Relaxed structures from a DFT study of a free-standing (110) film of 10 cation layers cut from rock salt (Fm-3m) GaN; bare

They can include metastable forms, forms that only their symmetry keeps from distorting, and reference structures, such as a clean host or a free molecule. Many lattices were held, and may come from another functional. Learned potentials proposed many of the starting structures, and made any amorphous part.

A film (10 Ga and 10 N atoms), relaxed in r2SCAN+rVV10:
20
Lattice="2.9824 0 0 0 4.2178 0 0 0 28.4" pbc="T T F"
N 0.909 3.874 7.013
Ga 2.401 2.855 7.287
Ga 0.913 0.513 8.735
N 2.413 1.726 8.802
N 1.344 4.133 10.549
Ga 1.657 2.221 10.573
Ga 2.937 0.031 11.905
N 0.071 2.066 11.954
Ga 1.537 2.105 13.495
N 1.578 4.193 13.468
N 0.088 2.084 14.932
Ga 0.046 4.214 14.905
N 1.566 4.175 16.446
Ga 1.449 2.14 16.495
Ga 0.169 0.112 17.827
N 2.84 2.024 17.851
N 0.929 3.835 19.597
Ga 2.411 2.622 19.666
Ga 0.917 0.746 21.113
N 2.408 1.765 21.387

A film (10 Ga and 10 N atoms), relaxed in r2SCAN+rVV10 with its symmetry held:
20
Lattice="2.9824 0 0 0 4.2178 0 0 0 27.2" pbc="T T F"
N 1.491 0 6.977
Ga 1.491 2.109 6.98
Ga 0 0 8.273
N 0 2.109 8.336
N 1.491 0 9.899
Ga 1.491 2.109 9.913
Ga 0 0 11.337
N 0 2.109 11.351
N 1.491 0 12.866
Ga 1.491 2.109 12.872
Ga 0 0 14.328
N 0 2.109 14.334
N 1.491 0 15.849
Ga 1.491 2.109 15.863
Ga 0 0 17.287
N 0 2.109 17.301
N 1.491 0 18.864
Ga 1.491 2.109 18.927
Ga 0 0 20.22
N 0 2.109 20.223

A bulk crystal (GaN), relaxed in r2SCAN+rVV10 with the lattice free:
{"group": "F-43m", "cell": {"a": 4.501}, "sites": [["Ga", "4a", 0, 0, 0], ["N", "4d", 0.25, 0.25, 0.75]]}
